Relaxed point defects in CdSi12O24 (Cm)

Each is one defect in a periodic cell, named by the atoms that it adds and removes. Nearby atoms may have rearranged, and its site needn't be the most stable one. Unless it was free, the lattice is the bulk crystal's, which may come from another functional.

Si in place of one O atom (Cd2O47Si25, charge -2), loosely relaxed in r2SCAN:
74
Lattice="0.0001 0 10.0883 8.6652 -7.021 0.0001 8.6652 7.021 0.0001" pbc="T T T"
Si 4.727 -0.106 1.309
O 3.712 1.145 1.26
Si 10.892 0.09 1.378
Si 3.644 2.751 1.365
Si 9.503 2.833 1.434
Si 3.753 -3.027 1.511
Si 9.621 -2.835 1.464
O 10.136 -1.321 1.549
O 9.782 1.253 1.621
O 10.837 3.689 1.645
O 3.934 -1.428 1.726
O 10.83 -3.839 1.842
O 5.944 0.19 2.334
O 8.358 -3.002 2.448
O 12.135 0.223 2.356
O 4.776 3.242 2.405
O 13.296 3.163 2.531
O 8.379 3.308 2.481
Si 6.561 0.202 3.83
Si 7.841 -2.511 3.905
O 12.734 -1.748 3.933
O 7.752 -0.882 3.943
Si 12.788 -0.071 3.874
Si 4.927 3.947 3.864
Si 5.251 -4.255 4.034
Cd 0.509 0.34 4.045
Si 7.764 3.131 3.953
O 6.517 4.14 4.137
O 7.214 1.63 4.15
O 6.383 -3.031 4.252
Si 14.809 0.734 4.386
O 11.41 0.241 4.801
O 8.983 -2.979 4.946
O 5.363 -0.064 4.874
O 4.338 2.903 4.953
O 8.927 3.394 5.035
O 12.66 3.36 4.991
Si 10.833 0.135 6.277
Si 9.657 -2.817 6.389
Si 4.747 -0.18 6.357
Si 3.738 2.691 6.424
Si 12.342 3.948 6.433
O 10.869 -3.867 6.537
O 3.798 -1.458 6.468
O 9.658 1.245 6.46
Si 9.448 2.852 6.466
O 10.189 -1.316 6.604
O 3.877 1.121 6.761
Cd 16.534 0.017 6.938
O 10.823 3.58 6.869
O 6.003 -0.295 7.381
O 11.97 0.389 7.399
O 4.706 -3.639 7.545
O 8.542 -3.137 7.509
O 8.275 3.177 7.526
O 4.622 3.545 7.478
Si 13.592 -2.876 8.944
Si 6.565 -0.114 8.88
Si 12.598 0.142 8.857
Si 5.142 -4.117 9.013
Si 7.996 -2.831 8.987
O 13.325 -1.296 8.957
Si 7.718 2.873 8.998
O 7.682 -1.245 9.143
O 7.22 1.337 9.087
O 13.679 1.301 9.157
O 6.677 -3.698 9.275
O 6.467 3.841 9.322
O 5.351 -0.304 9.919
O 11.388 0.211 9.925
O 12.613 -3.604 10.009
O 8.91 3.109 10.046
O 4.184 -3.384 10.078
O 9.146 -3.197 10.051

Si in place of one O atom (Cd2O47Si25, charge -1, atomic moments summing to 0.3 μB), loosely relaxed in r2SCAN:
74
Lattice="0.0001 0 10.0883 8.6652 -7.021 0.0001 8.6652 7.021 0.0001" pbc="T T T"
Si 4.731 -0.066 1.298
Si 10.821 0.07 1.342
O 3.71 1.181 1.282
Si 3.636 2.786 1.38
Si 9.498 2.857 1.439
Si 3.732 -2.967 1.474
Si 9.586 -2.853 1.467
O 10.025 -1.312 1.521
O 9.774 1.274 1.613
O 3.899 -1.375 1.693
O 10.836 3.708 1.667
O 10.826 -3.808 1.873
O 12.072 0.131 2.33
O 5.944 0.199 2.332
O 4.764 3.287 2.42
O 4.657 -3.767 2.491
O 8.334 -3.04 2.466
O 8.375 3.328 2.489
Si 12.711 -0.137 3.829
Si 6.564 0.203 3.825
Si 7.866 -2.505 3.922
O 7.753 -0.884 3.936
Si 14.816 0.764 3.897
Si 4.927 3.914 3.907
Si 5.257 -4.174 3.971
Si 7.771 3.125 3.963
O 12.725 -1.782 4.053
O 7.226 1.624 4.15
O 6.517 4.129 4.175
O 6.42 -3.046 4.323
Cd 0.945 0.155 4.575
O 11.473 0.302 4.841
O 5.372 -0.067 4.874
O 9.016 -2.967 4.954
O 4.344 2.844 4.971
O 12.697 3.268 5.009
O 8.943 3.376 5.04
Si 10.867 0.142 6.31
Si 9.686 -2.819 6.404
Si 4.785 -0.198 6.367
Cd 15.733 0.335 6.373
Si 12.374 3.908 6.44
O 10.868 -3.906 6.548
O 3.867 -1.505 6.457
O 9.684 1.239 6.493
Si 3.743 2.655 6.45
Si 9.464 2.845 6.474
O 10.247 -1.323 6.599
O 3.881 1.081 6.785
O 10.842 3.584 6.85
O 6.045 -0.295 7.384
O 12.034 0.389 7.404
O 4.726 -3.721 7.535
O 8.557 -3.124 7.515
O 8.301 3.203 7.533
O 4.616 3.535 7.49
Si 6.594 -0.109 8.889
Si 12.606 0.129 8.887
Si 5.14 -4.125 9.033
Si 13.594 -2.883 8.955
Si 7.998 -2.839 8.996
O 13.357 -1.295 8.974
Si 7.737 2.874 9.002
O 7.285 1.327 9.086
O 7.688 -1.257 9.176
O 13.661 1.299 9.24
O 6.675 -3.706 9.274
O 6.467 3.818 9.324
O 5.356 -0.254 9.91
O 11.352 0.174 9.903
O 12.6 -3.581 10.021
O 4.165 -3.341 10.048
O 9.133 -3.253 10.059
O 8.922 3.151 10.051

O in place of one Cd atom (CdO49Si24, charge +2), relaxed in r2SCAN:
74
Lattice="0.0001 0 10.0883 8.6652 -7.021 0.0001 8.6652 7.021 0.0001" pbc="T T T"
Si 10.765 -0.014 1.239
Si 4.752 0.066 1.345
Si 3.724 -2.922 1.392
Si 9.399 -2.762 1.38
O 3.568 1.241 1.409
Si 9.576 2.93 1.359
Si 12.224 -4.111 1.457
O 9.696 -1.19 1.546
O 10.055 1.398 1.515
O 4.054 -1.335 1.567
O 10.812 3.928 1.621
O 10.742 -3.62 1.747
O 12.048 -0.205 2.201
O 6.001 0.385 2.274
O 8.197 -3.185 2.361
O 8.404 3.245 2.416
O 4.704 3.453 2.406
O 13.261 3.282 2.453
Si 12.611 -0.129 3.713
Si 6.631 0.158 3.759
Si 7.688 -2.858 3.857
O 7.217 -1.31 3.936
O 13.632 1.098 3.871
Si 13.655 2.701 3.902
Si 7.958 2.882 3.913
Si 5.067 3.999 3.894
O 13.451 -1.468 4.024
O 7.736 1.273 4.045
O 6.467 -3.804 4.282
O 6.57 3.633 4.254
O 11.358 -0.011 4.728
O 5.365 0.36 4.771
O 8.921 -3.081 4.869
O 4.056 3.195 4.889
O 12.571 3.216 4.986
O 9.087 3.333 4.956
O 4.069 -1.49 6.206
Si 4.754 -0.081 6.164
Si 10.788 0.045 6.235
Si 12.185 -4.139 6.335
Si 9.406 -2.748 6.359
O 3.501 1.129 6.354
Si 9.559 2.945 6.445
Si 12.369 3.957 6.397
O 9.791 -1.198 6.501
O 9.961 1.386 6.51
O 10.718 -3.672 6.674
O 10.83 3.855 6.857
O 12.033 -0.053 7.259
O 2.494 0.605 7.317
O 8.265 -3.116 7.423
O 5.759 0.178 7.379
O 4.696 -3.704 7.487
O 8.319 3.19 7.451
O 4.534 3.258 7.521
Si 12.525 -0.09 8.79
Si 6.476 0.024 8.826
Si 7.744 -2.904 8.93
Si 7.833 2.807 8.931
Si 4.958 3.995 8.921
O 13.388 -1.459 8.97
O 7.519 1.211 9.041
Si 13.702 2.776 8.97
O 7.138 -1.398 9.082
O 13.437 1.194 9.111
Cd 3.129 1.179 9.208
O 6.596 -3.968 9.279
O 6.46 3.603 9.271
O 11.254 -0.139 9.789
O 8.993 -3.103 9.941
O 5.185 0.222 9.853
O 12.587 -3.794 9.97
O 8.985 3.186 9.972
O 12.78 3.626 9.994

O in place of one Si atom (Cd2O49Si23, charge -2), loosely relaxed in r2SCAN:
74
Lattice="0.0001 0 10.0883 8.6652 -7.021 0.0001 8.6652 7.021 0.0001" pbc="T T T"
O 12.718 3.523 0.084
Si 11.078 -0.175 1.152
Si 4.755 -0.004 1.319
Si 9.509 -2.795 1.41
Si 9.7 2.684 1.445
Si 3.683 2.938 1.442
O 9.879 -1.242 1.471
O 3.846 1.317 1.535
Si 3.68 -2.963 1.562
O 10.462 1.284 1.554
O 10.79 -3.756 1.655
O 3.959 -1.363 1.672
O 12.507 -0.616 1.691
O 10.75 3.876 1.772
O 6.067 0.093 2.268
O 8.379 -3.176 2.492
O 8.451 2.807 2.463
O 13.195 3.212 2.623
O 4.614 3.619 2.557
O 13.202 0.002 3.319
O 14.186 -1.002 3.616
Si 13.832 -2.608 3.846
Si 6.516 -0.022 3.825
Si 7.826 -2.868 3.973
Si 7.86 2.788 3.959
O 7.428 -1.305 4.065
Cd 0.589 -0.008 4.115
O 6.669 3.859 4.119
Si 13.638 2.812 4.153
O 6.55 -3.788 4.261
O 7.29 1.312 4.275
O 10.718 -0.418 4.601
O 5.187 -0.148 4.732
O 13.375 1.332 4.661
O 8.988 -3.193 5.037
O 9.024 3.152 5.004
O 4.131 -3.134 5.073
O 12.877 -3.011 5.083
Si 10.638 -0.156 6.116
O 3.84 1.562 6.136
Si 4.596 0.144 6.202
Si 12.425 -3.853 6.379
Si 9.477 -2.794 6.525
Si 3.602 -2.683 6.511
Si 9.575 2.806 6.486
O 3.577 -1.053 6.576
O 10.047 1.305 6.642
O 10.907 -3.523 6.781
O 9.568 -1.232 6.846
O 10.765 3.852 6.815
O 11.995 -0.331 7.07
O 5.788 0.168 7.299
O 8.359 -3.414 7.534
O 8.369 3.107 7.533
O 4.794 3.491 7.571
O 4.605 -3.235 7.652
Si 12.496 -0.098 8.572
O 13.241 1.346 8.733
Si 6.411 -0.038 8.776
Si 7.73 -2.963 8.944
O 7.208 -1.427 8.892
O 13.593 -1.267 8.927
Cd 1.051 0.023 8.921
Si 13.791 -2.86 9.004
Si 7.865 2.753 9.02
Si 13.583 2.893 8.964
O 7.368 1.213 9.102
O 6.493 -3.946 9.295
O 6.656 3.772 9.384
O 11.244 -0.164 9.595
O 5.206 -0.059 9.857
O 12.803 -3.559 10.076
O 8.878 -3.138 10.052
O 9.086 2.933 10.054

One interstitial Cd atom (Cd5O96Si48, charge +1, atomic moments summing to 0.5 μB), relaxed in r2SCAN:
149
Lattice="0 14.042 0 8.6651 7.021 -10.0882 -8.6652 7.021 -10.0884" pbc="T T T"
Si 0.85 18.197 -18.779
Si 0.843 23.931 -18.775
O 1.217 19.763 -18.638
O 1.207 22.364 -18.635
O -0.34 17.853 -17.752
O -0.358 24.27 -17.757
Si -2.098 21.049 -16.397
Si -0.826 18.196 -16.255
Si -0.848 23.93 -16.261
Cd 1.055 14.042 -16.242
O -1.17 19.769 -16.125
O -1.225 22.367 -16.133
O -2.126 17.317 -15.899
O -2.133 24.829 -15.902
O -3.376 21.026 -15.398
O 2.668 21.061 -15.39
O 4.015 10.661 -15.225
O 4.015 17.452 -15.232
O 0.367 17.857 -15.229
O 0.351 24.254 -15.236
Si 4.754 14.045 -13.875
Si -3.897 21.059 -13.87
Si 2.122 21.064 -13.866
Si -4.991 9.933 -13.744
Si 0.851 9.888 -13.742
Si 3.664 11.155 -13.728
Si 3.673 16.945 -13.736
Si -5.004 18.179 -13.727
Si 0.857 18.2 -13.735
O -4.806 22.376 -13.651
O 3.843 12.747 -13.608
O 3.853 15.352 -13.633
O -4.828 19.776 -13.592
O 1.213 19.767 -13.604
O 1.217 22.365 -13.602
O 2.135 10.79 -13.39
O 2.148 17.308 -13.38
O -5.278 14.033 -12.871
O 6.026 14.051 -12.874
O -2.632 21.076 -12.868
O 3.393 21.064 -12.87
O -0.344 10.229 -12.709
O 4.663 10.406 -12.705
O -3.991 10.671 -12.713
O -4.013 17.416 -12.703
O 4.678 17.684 -12.712
O -0.339 17.863 -12.705
Si -4.761 14.048 -11.35
Si 6.557 14.047 -11.349
Si -2.107 21.069 -11.339
Si 3.924 21.065 -11.344
Si -0.833 9.896 -11.216
Si 5.009 9.916 -11.207
Si -3.654 11.142 -11.213
Si -3.656 16.935 -11.209
Si -0.837 18.202 -11.214
Si 5.016 18.173 -11.213
Cd -7.619 21.065 -11.182
O -1.222 8.342 -11.066
O 4.832 8.323 -11.086
O 7.461 12.746 -11.084
O -3.816 12.753 -11.07
O -3.805 15.323 -11.082
O 7.463 15.344 -11.075
O -1.202 19.768 -11.073
O 4.83 19.764 -11.084
O 6.536 10.284 -10.859
O -2.108 10.837 -10.864
O -2.125 17.292 -10.866
O 6.542 17.809 -10.857
O 5.281 14.048 -10.352
O -3.384 21.063 -10.352
O 2.645 21.064 -10.35
O -6.017 14.048 -10.343
O 0.352 10.242 -10.179
O -4.641 10.397 -10.188
O 4.005 10.663 -10.184
O -8.305 10.853 -10.189
O -8.301 17.24 -10.188
O 4.013 17.417 -10.193
O -4.66 17.656 -10.178
O 0.348 17.853 -10.179
Cd -1.556 13.724 -9.806
Si -3.913 7.015 -8.825
Si 2.116 7.021 -8.825
Si -6.555 14.046 -8.814
Si 4.752 14.036 -8.83
Si -4.995 9.912 -8.685
Si 0.852 9.883 -8.689
Si 3.663 11.158 -8.691
Si 3.677 16.941 -8.694
Si -5.006 18.166 -8.684
Si 0.857 18.19 -8.69
O -4.81 8.323 -8.558
O 1.196 8.316 -8.56
O 3.803 12.76 -8.583
O -4.827 19.76 -8.578
O 1.225 19.752 -8.55
O 3.857 15.347 -8.54
O -6.519 10.283 -8.349
O 2.135 10.788 -8.334
O 2.136 17.27 -8.343
O -6.529 17.8 -8.33
O -2.635 7.003 -7.832
O 3.387 7.038 -7.829
O 6.022 14.006 -7.83
O -5.266 14.051 -7.832
O -0.339 10.251 -7.66
O 4.67 10.441 -7.658
O -3.99 10.672 -7.673
O -3.992 17.431 -7.663
O 4.657 17.706 -7.668
O -0.327 17.833 -7.652
Cd -0.571 13.697 -7.174
Si -2.102 7.012 -6.308
Si 3.93 7.04 -6.309
Si -4.733 14.052 -6.305
Si -0.838 9.883 -6.168
Si 5.013 9.94 -6.163
Si -3.651 11.161 -6.172
Si -3.651 16.947 -6.163
Si -0.828 18.197 -6.164
Si 5.017 18.198 -6.175
O 4.853 5.749 -6.053
O -3.796 12.763 -6.069
O -3.809 15.347 -6.055
O -1.178 5.722 -6.041
O -1.206 8.322 -6.046
O 4.823 8.348 -6.047
Cd 1.72 14.811 -5.903
O -2.116 10.805 -5.83
O -2.116 17.297 -5.818
O -3.368 7.003 -5.309
O 2.656 7.019 -5.307
O 3.996 17.463 -5.151
O 0.366 3.797 -5.136
O 0.355 10.228 -5.142
O 4.012 10.688 -5.139
Si 2.115 7.022 -3.789
Si 0.85 4.155 -3.638
Si 0.848 9.89 -3.643
O 1.215 5.72 -3.518
O 1.219 8.324 -3.514
O 2.143 3.25 -3.297
O 2.132 10.795 -3.297
O -0.344 3.816 -2.617
O -0.349 10.224 -2.621
Si -0.842 4.159 -1.121
Si -0.838 9.889 -1.121
